Relaxed structures from a DFT study of F on Te's site at the intrinsic stacking fault on (111) in ZnTe (F-43m)

They can include metastable forms and reference structures, such as a clean host or a free molecule. Learned potentials proposed many of the starting structures, and made any amorphous part.

A guest at one site (FTe95Zn96, charge +1), relaxed in r2SCAN:
192
Lattice="12.9704 -7.4884 0 0 14.9769 0 0 0 28.2747" pbc="T T T"
Zn 6.457 3.728 0.015
Te 10.793 -3.762 2.635
Te 4.3 -0.008 2.649
Te 8.63 -0.01 2.625
Te 12.952 -0.016 2.619
Te 2.143 3.728 2.649
Te 10.779 3.73 2.629
Te 4.306 7.479 2.626
Te 8.62 7.47 2.629
Te 12.947 7.475 2.635
Te 2.138 11.229 2.635
Te 6.462 11.224 2.619
Te 6.422 3.708 2.68
Zn 12.956 -5.011 3.515
Zn 6.469 -1.26 3.494
Zn 10.789 -1.262 3.495
Zn 8.616 2.485 3.505
Zn 12.945 2.479 3.486
Zn 2.144 6.233 3.494
Zn 6.46 6.22 3.505
Zn 10.783 6.225 3.505
Zn 4.302 9.975 3.495
Zn 8.62 9.971 3.486
Zn 2.138 13.726 3.515
Zn 4.256 2.457 3.611
Te 12.934 2.453 6.138
Te 8.591 9.974 6.137
Te 12.919 -5.003 6.182
Te 6.476 -1.258 6.151
Te 10.784 -1.262 6.152
Te 8.603 2.481 6.161
Te 2.149 6.237 6.151
Te 6.45 6.21 6.161
Te 10.785 6.226 6.158
Te 4.299 9.97 6.153
Te 2.126 13.69 6.182
Te 4.17 2.408 6.307
Zn 8.632 -2.517 7.033
Zn 12.961 -2.493 6.993
Zn 6.431 1.236 7.009
Zn 10.769 1.23 7.031
Zn 12.935 4.932 7.007
Zn 4.286 4.952 7.009
Zn 8.624 4.979 7.029
Zn 2.137 8.734 7.033
Zn 6.45 8.711 7.031
Zn 10.739 8.736 7.007
Zn 4.321 12.471 6.993
Zn 1.945 1.123 7.224
F 1.512 0.873 9.167
Te 10.811 -6.212 9.65
Te 0.026 12.469 9.65
Te 8.653 -2.481 9.686
Te 12.93 -2.471 9.661
Te 6.532 1.284 9.679
Te 10.824 1.278 9.683
Te 4.379 5.015 9.679
Te 8.653 4.996 9.684
Te 2.179 8.735 9.686
Te 6.519 8.735 9.683
Te 4.325 12.434 9.662
Zn 0.077 0.045 10.289
Zn 6.518 -3.763 10.585
Zn 10.79 -3.744 10.605
Zn 8.698 0.01 10.594
Zn 6.522 3.765 10.65
Zn 10.82 3.776 10.587
Zn 0 7.526 10.585
Zn 4.359 7.528 10.594
Zn 8.68 7.482 10.587
Zn 2.152 11.216 10.605
Zn 4.82 -0.284 10.777
Zn 2.164 4.318 10.778
Te 0.07 0.04 13.031
Te 6.515 -3.733 13.235
Te 10.831 -3.727 13.24
Te 8.684 0.016 13.243
Te 10.841 3.771 13.231
Te 0.025 7.509 13.235
Te 4.356 7.513 13.243
Te 8.687 7.503 13.231
Te 2.188 11.244 13.24
Te 4.367 0.007 13.292
Te 2.19 3.779 13.292
Te 6.514 3.761 13.274
Zn 10.884 -6.243 14.074
Zn 8.669 -2.481 14.147
Zn 2.137 1.234 14.108
Zn 10.842 1.278 14.142
Zn 8.689 5.016 14.144
Zn 2.186 8.748 14.147
Zn 6.528 8.75 14.142
Zn 0.035 12.548 14.074
Zn 12.966 -2.459 14.16
Zn 6.547 1.269 14.173
Zn 4.372 5.035 14.173
Zn 4.353 12.459 14.16
Te 10.849 -6.236 16.736
Te 0.024 12.513 16.736
Te 4.347 -2.491 16.797
Te 8.67 -2.484 16.79
Te 2.185 1.261 16.752
Te 6.515 1.261 16.808
Te 10.834 1.267 16.787
Te 0.016 5.01 16.796
Te 4.35 5.012 16.808
Te 8.672 5.007 16.787
Te 6.515 8.749 16.787
Te 2.183 8.751 16.79
Zn 6.512 -3.736 17.686
Zn 10.829 -3.75 17.665
Zn 0.023 0.013 17.667
Zn 4.344 0.01 17.672
Zn 8.681 0.01 17.688
Zn 2.181 3.757 17.672
Zn 6.515 3.761 17.691
Zn 10.843 3.77 17.664
Zn 0.021 7.508 17.685
Zn 4.349 7.513 17.688
Zn 8.686 7.506 17.664
Zn 2.167 11.253 17.665
Te 6.498 -3.736 20.322
Te 10.821 -3.744 20.307
Te 0.013 0.007 20.306
Te 4.332 0.009 20.312
Te 8.663 0.007 20.324
Te 2.174 3.747 20.312
Te 6.501 3.753 20.326
Te 10.827 3.755 20.307
Te 0.014 7.495 20.322
Te 4.338 7.499 20.324
Te 8.666 7.499 20.307
Te 2.168 11.243 20.308
Zn 8.66 -4.987 21.202
Zn 2.17 -1.241 21.198
Zn 6.495 -1.238 21.201
Zn 10.823 -1.249 21.2
Zn 0.01 2.5 21.198
Zn 4.336 2.503 21.202
Zn 8.667 2.506 21.201
Zn 2.175 6.244 21.201
Zn 10.821 6.247 21.2
Zn 6.504 6.253 21.201
Zn 0.011 9.993 21.202
Zn 4.33 9.998 21.2
Te 8.649 -4.992 23.845
Te 10.814 -1.252 23.845
Te 2.16 -1.246 23.844
Te 6.486 -1.244 23.848
Te 0.001 2.494 23.844
Te 4.324 2.497 23.847
Te 8.65 2.497 23.847
Te 2.165 6.24 23.847
Te 6.488 6.242 23.847
Te 10.805 6.239 23.848
Te 0.002 9.987 23.846
Te 4.323 9.991 23.845
Zn 4.322 -2.491 24.728
Zn 8.649 -2.496 24.725
Zn 2.162 1.248 24.728
Zn 10.81 1.246 24.723
Zn 6.486 1.251 24.73
Zn 0.004 4.988 24.728
Zn 4.326 4.992 24.73
Zn 8.642 4.99 24.738
Zn 12.969 4.994 24.727
Zn 2.163 8.738 24.725
Zn 6.484 8.739 24.723
Zn 10.809 8.735 24.727
Te 8.641 -2.503 27.374
Te 12.965 -2.508 27.378
Te 2.151 1.242 27.379
Te 6.474 1.243 27.382
Te 10.8 1.241 27.371
Te 4.313 4.985 27.382
Te 8.62 4.977 27.391
Te 12.956 4.987 27.377
Te 2.153 8.735 27.374
Te 6.475 8.732 27.371
Te 10.797 8.727 27.377
Te 4.31 12.482 27.378
Zn 8.638 -0.007 28.248
Zn 12.961 -0.009 28.242
Zn 4.313 7.484 28.248
Zn 6.473 11.229 28.242
Zn 10.801 -3.754 28.255
Zn 4.311 0 28.264
Zn 2.155 3.733 28.264
Zn 10.792 3.737 28.251
Zn 8.632 7.478 28.251
Zn 12.959 7.482 28.255
Zn 2.149 11.231 28.255

A guest at one site (FTe95Zn96, charge +1), relaxed in r2SCAN:
192
Lattice="12.9704 -7.4884 0 0 14.9769 0 0 0 28.2747" pbc="T T T"
Te 6.511 -3.744 2.641
Te 10.822 -3.733 2.632
Te 0.013 0.008 2.635
Te 4.333 0.004 2.63
Te 8.657 0.011 2.626
Te 2.17 3.752 2.63
Te 6.499 3.753 2.621
Te 10.826 3.76 2.64
Te 0.012 7.512 2.641
Te 4.337 7.493 2.626
Te 8.669 7.497 2.64
Te 2.178 11.239 2.632
Zn 8.676 -4.989 3.535
Zn 2.173 -1.243 3.512
Zn 6.499 -1.242 3.501
Zn 10.821 -1.233 3.502
Zn 0.01 2.504 3.511
Zn 4.338 2.505 3.495
Zn 8.662 2.508 3.5
Zn 6.503 6.249 3.5
Zn 2.173 6.25 3.501
Zn 10.829 6.253 3.528
Zn 0.017 10.009 3.535
Zn 4.342 9.989 3.503
Te 4.353 2.514 6.146
Te 8.703 -4.993 6.198
Te 2.184 -1.234 6.169
Te 6.508 -1.238 6.153
Te 10.827 -1.225 6.154
Te 0.023 2.511 6.169
Te 8.673 2.514 6.152
Te 2.181 6.257 6.153
Te 6.513 6.256 6.152
Te 10.839 6.259 6.191
Te 0.027 10.035 6.198
Te 4.352 9.991 6.154
Zn 4.35 -2.491 7.022
Zn 8.67 -2.482 7.028
Zn 2.193 1.267 7.014
Zn 6.513 1.262 7.016
Zn 10.836 1.27 7.029
Zn 0.017 5.014 7.022
Zn 4.348 5.012 7.016
Zn 8.669 5.006 7.034
Zn 2.185 8.752 7.028
Zn 6.517 8.751 7.029
Zn 10.87 -6.24 7.112
Zn 0.03 12.535 7.113
Te 4.348 -2.497 9.675
Te 8.666 -2.475 9.683
Te 2.265 1.308 9.669
Te 6.535 1.267 9.668
Te 10.844 1.277 9.686
Te 0.011 5.015 9.675
Te 4.364 5.027 9.668
Te 8.675 5.009 9.692
Te 2.189 8.744 9.683
Te 6.527 8.754 9.686
Te 10.925 -6.258 9.803
Te 0.042 12.591 9.804
Zn 10.818 -3.733 10.533
Zn 4.395 -0.001 10.536
Zn 2.196 3.807 10.535
Zn 10.851 3.774 10.544
Zn 8.693 7.511 10.544
Zn 2.176 11.236 10.534
Zn 6.51 -3.731 10.566
Zn 8.684 0.022 10.565
Zn 6.506 3.757 10.56
Zn 0.024 7.504 10.566
Zn 4.361 7.511 10.565
Zn 0.208 0.122 10.767
F 0.627 0.363 12.717
Te 10.807 -3.685 13.212
Te 4.312 -0.034 13.187
Te 8.61 0.004 13.226
Te 12.953 0.007 13.23
Te 6.476 3.738 13.224
Te 10.75 3.729 13.221
Te 2.127 3.752 13.187
Te 8.605 7.445 13.221
Te 4.309 7.454 13.226
Te 2.213 11.201 13.212
Te 6.483 11.213 13.23
Zn 2.071 1.196 13.828
Zn 8.613 -2.474 14.137
Zn 10.771 1.212 14.139
Zn 6.444 1.251 14.129
Zn 4.307 4.954 14.129
Zn 2.165 8.695 14.137
Zn 6.437 8.721 14.139
Zn 4.349 -2.498 14.156
Zn 0.011 5.015 14.155
Zn 8.605 4.967 14.202
Zn 10.306 -5.948 14.319
Zn 0.002 11.898 14.319
Te 2.089 1.204 16.569
Te 8.615 -2.507 16.785
Te 12.944 -2.508 16.788
Te 6.442 1.232 16.774
Te 10.775 1.223 16.787
Te 4.289 4.96 16.774
Te 8.617 4.973 16.824
Te 12.943 4.954 16.835
Te 2.138 8.712 16.785
Te 6.448 8.717 16.787
Te 10.763 8.73 16.835
Te 4.301 12.461 16.789
Zn 0.022 0.011 17.644
Zn 4.244 0.002 17.612
Zn 2.126 3.672 17.612
Zn 10.778 -3.723 17.702
Zn 8.602 -0.011 17.682
Zn 12.944 -0.013 17.687
Zn 6.441 3.717 17.687
Zn 10.762 3.699 17.714
Zn 4.293 7.453 17.682
Zn 8.586 7.468 17.713
Zn 2.166 11.193 17.703
Zn 6.463 11.213 17.687
Te 10.786 -3.751 20.331
Te 4.281 -0.003 20.265
Te 8.618 -0.011 20.317
Te 12.948 -0.017 20.321
Te 2.14 3.707 20.265
Te 6.46 3.728 20.323
Te 10.788 3.723 20.34
Te 4.301 7.466 20.317
Te 8.62 7.478 20.339
Te 12.949 7.474 20.281
Te 2.146 11.213 20.331
Te 6.461 11.219 20.321
Zn 12.957 -5.005 21.192
Zn 6.443 -1.251 21.182
Zn 10.782 -1.252 21.213
Zn 4.294 2.477 21.194
Zn 8.618 2.48 21.216
Zn 12.956 2.475 21.217
Zn 2.139 6.202 21.182
Zn 6.458 6.221 21.216
Zn 10.79 6.228 21.199
Zn 4.309 9.961 21.213
Zn 8.623 9.98 21.216
Zn 2.145 13.72 21.192
Te 12.962 -5.001 23.835
Te 6.465 -1.251 23.829
Te 4.308 2.486 23.835
Te 2.15 6.222 23.829
Te 10.804 6.237 23.841
Te 2.151 13.724 23.835
Te 10.795 -1.251 23.852
Te 8.635 2.489 23.855
Te 12.962 2.487 23.854
Te 6.474 6.231 23.854
Te 4.315 9.973 23.852
Te 8.636 9.98 23.854
Zn 8.628 -2.496 24.726
Zn 12.96 -2.504 24.728
Zn 2.151 1.241 24.728
Zn 6.47 1.24 24.727
Zn 10.799 1.244 24.739
Zn 4.31 4.981 24.727
Zn 8.643 4.989 24.731
Zn 12.965 4.987 24.73
Zn 2.154 8.718 24.727
Zn 6.478 8.728 24.738
Zn 10.802 8.733 24.729
Zn 4.313 12.474 24.728
Te 10.813 -6.238 27.375
Te 4.327 -2.499 27.376
Te 8.645 -2.493 27.373
Te 2.162 1.248 27.373
Te 6.482 1.248 27.371
Te 10.81 1.253 27.383
Te 0 4.997 27.376
Te 4.322 4.99 27.371
Te 8.653 4.996 27.377
Te 2.164 8.733 27.373
Te 6.49 8.735 27.383
Te 0.005 12.483 27.375
Zn 6.489 3.746 28.247
Zn 6.492 -3.746 28.264
Zn 10.809 -3.74 28.255
Zn 0.003 0.001 28.259
Zn 4.323 -0.002 28.255
Zn 8.646 0.004 28.253
Zn 2.16 3.745 28.255
Zn 10.816 3.75 28.263
Zn 0.002 7.494 28.264
Zn 4.327 7.486 28.253
Zn 8.656 7.491 28.263
Zn 2.165 11.23 28.255

A guest at one site (FTe95Zn96, charge +1), relaxed in r2SCAN:
192
Lattice="12.9704 -7.4884 0 0 14.9769 0 0 0 28.2747" pbc="T T T"
Te 6.484 -3.744 2.618
Te 10.809 -3.745 2.615
Te 4.323 -0.003 2.621
Te 8.645 0 2.618
Te 2.163 3.744 2.616
Te 6.487 3.745 2.618
Te 10.807 3.741 2.625
Te 0.001 7.486 2.617
Te 4.327 7.488 2.618
Te 8.649 7.486 2.621
Te 2.164 11.229 2.625
Te 0.001 14.974 2.621
Zn 8.646 -4.992 3.485
Zn 6.486 -1.249 3.495
Zn 10.807 -1.248 3.487
Zn 0.001 2.496 3.486
Zn 4.326 2.496 3.485
Zn 8.644 2.493 3.5
Zn 2.165 6.241 3.488
Zn 6.486 6.24 3.495
Zn 10.81 6.238 3.494
Zn 0.001 9.981 3.491
Zn 4.328 9.982 3.5
Zn 2.162 13.726 3.494
Te 8.637 -4.985 6.139
Te 6.486 -1.246 6.15
Te 10.805 -1.246 6.14
Te 0.001 2.501 6.143
Te 4.334 2.503 6.139
Te 2.167 6.243 6.14
Te 6.486 6.243 6.15
Te 0.001 9.973 6.148
Te 2.164 -1.248 6.153
Te 8.64 2.494 6.156
Te 10.808 6.241 6.153
Te 4.331 9.983 6.156
Zn 10.796 -6.227 6.99
Zn 4.33 -2.497 7.022
Zn 8.648 -2.492 7.024
Zn 6.48 1.244 7.039
Zn 10.802 1.246 7.023
Zn 2.176 1.262 6.99
Zn 0.001 5.004 7.003
Zn 4.324 4.997 7.024
Zn 8.642 4.991 7.022
Zn 2.17 8.734 7.023
Zn 6.492 8.732 7.039
Zn 0.001 12.465 6.997
Te 10.762 -6.2 9.668
Te 4.34 -2.499 9.681
Te 8.647 -2.492 9.677
Te 6.467 1.242 9.696
Te 10.8 1.239 9.678
Te 2.209 1.288 9.668
Te 0.001 5.021 9.655
Te 4.324 4.996 9.677
Te 8.632 4.989 9.681
Te 2.172 8.727 9.678
Te 6.504 8.73 9.696
Te 0.001 12.44 9.683
Zn 0.001 0.022 9.98
Zn 10.773 3.726 10.541
Zn 2.199 11.215 10.541
Zn 6.501 -3.751 10.579
Zn 10.827 -3.69 10.567
Zn 4.33 -0.029 10.614
Zn 8.633 -0.002 10.578
Zn 6.471 3.737 10.579
Zn 2.144 3.799 10.567
Zn 0.001 7.505 10.573
Zn 4.339 7.487 10.578
Zn 8.641 7.459 10.614
Te 6.481 -3.74 13.232
Te 10.842 -3.712 13.214
Te 8.579 -0.01 13.233
Te 6.49 3.748 13.232
Te 10.755 3.729 13.209
Te 2.129 3.777 13.214
Te 0 7.536 13.227
Te 4.392 7.478 13.233
Te 2.216 11.217 13.209
Te 4.129 0.037 13.256
Te 8.843 7.525 13.256
F 0 0.772 13.759
Zn 8.646 -2.51 14.13
Zn 6.381 1.243 14.121
Zn 10.754 1.216 14.128
Zn 4.325 4.978 14.13
Zn 0 5.057 14.122
Zn 2.217 8.704 14.128
Zn 6.59 8.731 14.121
Zn 11.086 -6.161 14.163
Zn 4.344 -2.45 14.155
Zn 1.885 1.328 14.162
Zn 8.627 5.038 14.155
Zn 0 11.905 14.325
Te 10.83 -6.246 16.785
Te 8.654 -2.509 16.776
Te 2.141 1.242 16.785
Te 6.471 1.237 16.77
Te 10.8 1.237 16.775
Te 0 4.999 16.771
Te 4.317 4.98 16.776
Te 8.642 4.983 16.792
Te 2.171 8.725 16.775
Te 6.5 8.726 16.77
Te 0 12.471 16.836
Te 4.329 12.471 16.792
Zn 10.82 -3.742 17.674
Zn 0 0.039 17.711
Zn 4.321 -0.009 17.671
Zn 8.635 -0.013 17.666
Zn 2.151 3.746 17.674
Zn 6.473 3.73 17.673
Zn 10.786 3.718 17.694
Zn 0.001 7.487 17.671
Zn 4.337 7.475 17.665
Zn 8.651 7.48 17.671
Zn 2.185 11.207 17.694
Zn 6.499 11.218 17.673
Te 10.812 -3.751 20.311
Te 4.318 -0.004 20.309
Te 8.643 -0.01 20.305
Te 2.159 3.737 20.311
Te 6.484 3.735 20.31
Te 10.804 3.73 20.325
Te 0 7.483 20.308
Te 4.328 7.478 20.305
Te 8.653 7.485 20.309
Te 2.167 11.218 20.325
Te 6.487 11.223 20.31
Te 0 14.955 20.334
Zn 6.481 -1.256 21.192
Zn 10.808 -1.254 21.192
Zn 0 2.488 21.199
Zn 4.321 2.491 21.198
Zn 8.638 2.481 21.201
Zn 2.163 6.235 21.192
Zn 6.489 6.232 21.192
Zn 10.799 6.227 21.207
Zn 0 9.973 21.204
Zn 4.333 9.969 21.201
Zn 8.65 9.98 21.198
Zn 2.171 13.715 21.207
Te 6.484 -1.254 23.835
Te 10.808 -1.253 23.835
Te 0 2.489 23.84
Te 4.322 2.49 23.839
Te 8.644 2.487 23.842
Te 2.163 6.235 23.835
Te 6.487 6.234 23.835
Te 10.808 6.232 23.846
Te 0 9.977 23.844
Te 4.327 9.976 23.842
Te 8.649 9.979 23.839
Te 2.163 13.72 23.846
Zn 8.646 -2.5 24.717
Zn 2.162 1.242 24.722
Zn 6.482 1.24 24.721
Zn 10.807 1.241 24.722
Zn 0 4.988 24.716
Zn 4.324 4.988 24.717
Zn 8.645 4.984 24.722
Zn 2.164 8.729 24.721
Zn 6.489 8.729 24.721
Zn 10.809 8.731 24.722
Zn 0 12.473 24.725
Zn 4.326 12.472 24.722
Te 8.647 -2.499 27.364
Te 2.161 1.244 27.368
Te 6.483 1.244 27.367
Te 10.808 1.244 27.368
Te 0 4.989 27.362
Te 4.324 4.989 27.364
Te 8.647 4.987 27.368
Te 2.163 8.732 27.367
Te 6.488 8.732 27.367
Te 10.809 8.732 27.367
Te 0 12.475 27.372
Te 4.324 12.476 27.368
Zn 10.809 -3.747 28.24
Zn 4.323 -0.005 28.245
Zn 8.645 -0.003 28.243
Zn 2.162 3.742 28.24
Zn 6.485 3.741 28.243
Zn 10.808 3.739 28.247
Zn 0.001 7.485 28.241
Zn 4.326 7.485 28.243
Zn 8.649 7.483 28.244
Zn 2.164 11.228 28.247
Zn 6.486 11.229 28.243
Zn 0 14.972 28.244

A guest at one site (FTe95Zn96, charge +1), relaxed in r2SCAN:
192
Lattice="12.9704 -7.4884 0 0 14.9769 0 0 0 28.2747" pbc="T T T"
Te 12.963 -7.48 2.638
Te 6.477 -3.735 2.624
Te 10.806 -3.736 2.632
Te 4.308 0.009 2.643
Te 8.639 0.005 2.629
Te 12.964 0.024 2.643
Te 6.465 3.745 2.644
Te 2.154 3.756 2.634
Te 10.798 3.752 2.634
Te 4.319 7.5 2.629
Te 8.642 7.494 2.632
Te 2.15 11.249 2.642
Zn 8.638 -4.983 3.498
Zn 12.967 -4.984 3.514
Zn 2.147 -1.235 3.531
Zn 6.474 -1.239 3.503
Zn 10.803 -1.238 3.504
Zn 4.3 2.5 3.537
Zn 8.634 2.501 3.505
Zn 12.959 2.522 3.537
Zn 6.477 6.247 3.504
Zn 10.803 6.246 3.514
Zn 2.155 6.256 3.505
Zn 4.314 9.997 3.503
Te 8.623 -4.975 6.149
Te 12.953 -4.977 6.171
Te 2.137 -1.23 6.193
Te 6.463 -1.232 6.155
Te 10.795 -1.231 6.155
Te 4.272 2.496 6.2
Te 8.624 2.503 6.156
Te 12.949 2.547 6.2
Te 2.148 6.264 6.156
Te 6.467 6.251 6.155
Te 10.791 6.254 6.171
Te 4.302 10.003 6.154
Zn 10.784 -6.222 7.017
Zn 4.307 -2.482 7.036
Zn 8.627 -2.477 7.019
Zn 12.959 -2.474 7.025
Zn 6.458 1.263 7.032
Zn 10.791 1.263 7.03
Zn 4.305 5.007 7.03
Zn 8.625 4.998 7.025
Zn 2.14 8.759 7.032
Zn 6.462 8.751 7.018
Zn 2.106 1.248 7.114
Zn 12.946 5.046 7.115
Te 10.712 -6.181 9.672
Te 4.3 -2.479 9.694
Te 8.611 -2.461 9.671
Te 12.964 -2.473 9.677
Te 6.448 1.266 9.688
Te 10.786 1.256 9.685
Te 4.309 5.014 9.685
Te 8.627 4.992 9.677
Te 2.131 8.766 9.688
Te 6.44 8.756 9.671
Te 2.051 1.231 9.806
Te 12.933 5.103 9.806
Zn 10.779 -3.681 10.538
Zn 4.282 0.023 10.546
Zn 10.8 3.748 10.536
Zn 2.157 3.756 10.536
Zn 8.581 7.488 10.537
Zn 2.124 11.263 10.547
Zn 6.469 -3.731 10.562
Zn 8.615 0.023 10.567
Zn 12.951 0.016 10.568
Zn 6.465 3.758 10.568
Zn 4.291 7.511 10.567
Zn 12.769 -7.368 10.772
F 12.351 -7.129 12.721
Te 6.5 -3.748 13.226
Te 10.848 -3.736 13.189
Te 4.371 -0.042 13.224
Te 8.667 -0.033 13.228
Te 6.492 3.727 13.232
Te 10.762 3.715 13.215
Te 2.167 3.804 13.215
Te 0.022 7.496 13.232
Te 4.366 7.494 13.228
Te 8.663 7.455 13.189
Te 2.225 11.219 13.224
Zn 10.905 -6.293 13.828
Zn 8.669 -2.533 14.132
Zn 6.539 1.235 14.141
Zn 10.811 1.209 14.139
Zn 4.362 5.017 14.139
Zn 2.204 8.702 14.141
Zn 6.532 8.742 14.131
Zn 4.37 -2.52 14.204
Zn 12.963 -2.472 14.158
Zn 8.625 4.991 14.158
Zn 2.669 1.542 14.322
Zn 0.002 11.903 14.321
Te 10.887 -6.281 16.571
Te 4.359 -2.513 16.827
Te 8.687 -2.526 16.776
Te 2.213 1.244 16.838
Te 6.527 1.231 16.789
Te 10.838 1.226 16.787
Te 0.032 4.983 16.791
Te 4.361 4.985 16.787
Te 8.674 4.975 16.791
Te 2.201 8.714 16.789
Te 6.535 8.723 16.776
Te 0.033 12.446 16.837
Zn 12.954 -7.474 17.648
Zn 10.85 -3.814 17.614
Zn 8.733 7.493 17.614
Zn 6.535 -3.769 17.69
Zn 4.39 -0.018 17.716
Zn 8.684 -0.033 17.684
Zn 6.513 3.728 17.689
Zn 10.811 3.707 17.704
Zn 2.199 3.768 17.705
Zn 0.032 7.478 17.689
Zn 4.374 7.48 17.684
Zn 2.214 11.191 17.715
Te 6.516 -3.757 20.325
Te 10.837 -3.779 20.267
Te 0.028 -0.011 20.284
Te 4.357 -0.007 20.342
Te 8.676 -0.019 20.319
Te 2.191 3.741 20.334
Te 6.515 3.734 20.323
Te 10.83 3.728 20.333
Te 0.028 7.475 20.323
Te 4.359 7.48 20.319
Te 8.695 7.488 20.267
Te 2.188 11.214 20.341
Zn 8.682 -5.008 21.196
Zn 2.187 -1.258 21.201
Zn 6.519 -1.265 21.219
Zn 10.837 -1.283 21.184
Zn 0.02 2.487 21.195
Zn 4.354 2.494 21.219
Zn 8.668 2.475 21.215
Zn 2.194 6.24 21.215
Zn 6.534 6.24 21.184
Zn 10.831 6.235 21.195
Zn 0.02 9.966 21.219
Zn 4.358 9.971 21.218
Te 8.668 -5 23.838
Te 10.827 -1.263 23.831
Te 2.172 -1.249 23.843
Te 0.015 2.491 23.838
Te 6.512 6.24 23.831
Te 10.825 6.238 23.838
Te 6.502 -1.254 23.857
Te 4.341 2.495 23.857
Te 8.662 2.487 23.854
Te 2.181 6.24 23.854
Te 0.014 9.978 23.857
Te 4.341 9.98 23.857
Zn 10.825 -6.245 24.73
Zn 4.334 -2.497 24.734
Zn 8.666 -2.505 24.729
Zn 2.174 1.247 24.732
Zn 6.499 1.243 24.741
Zn 10.823 1.232 24.729
Zn 0.017 4.988 24.731
Zn 4.349 4.996 24.729
Zn 8.664 4.988 24.731
Zn 2.178 8.735 24.741
Zn 6.507 8.732 24.729
Zn 0.012 12.478 24.732
Te 10.815 -6.239 27.376
Te 4.323 -2.491 27.38
Te 8.655 -2.497 27.374
Te 6.486 1.248 27.385
Te 10.812 1.246 27.375
Te 2.164 1.252 27.378
Te 0.006 4.998 27.378
Te 4.331 4.998 27.375
Te 8.649 4.991 27.378
Te 2.166 8.743 27.385
Te 6.494 8.738 27.374
Te 0.001 12.485 27.378
Zn 6.488 -3.741 28.25
Zn 10.816 -3.742 28.257
Zn 0.003 0.003 28.261
Zn 4.321 0.004 28.265
Zn 8.65 -0.001 28.256
Zn 2.168 3.75 28.257
Zn 6.485 3.745 28.266
Zn 10.811 3.744 28.257
Zn 0.004 7.496 28.266
Zn 4.33 7.494 28.256
Zn 8.653 7.488 28.257
Zn 2.161 11.24 28.265
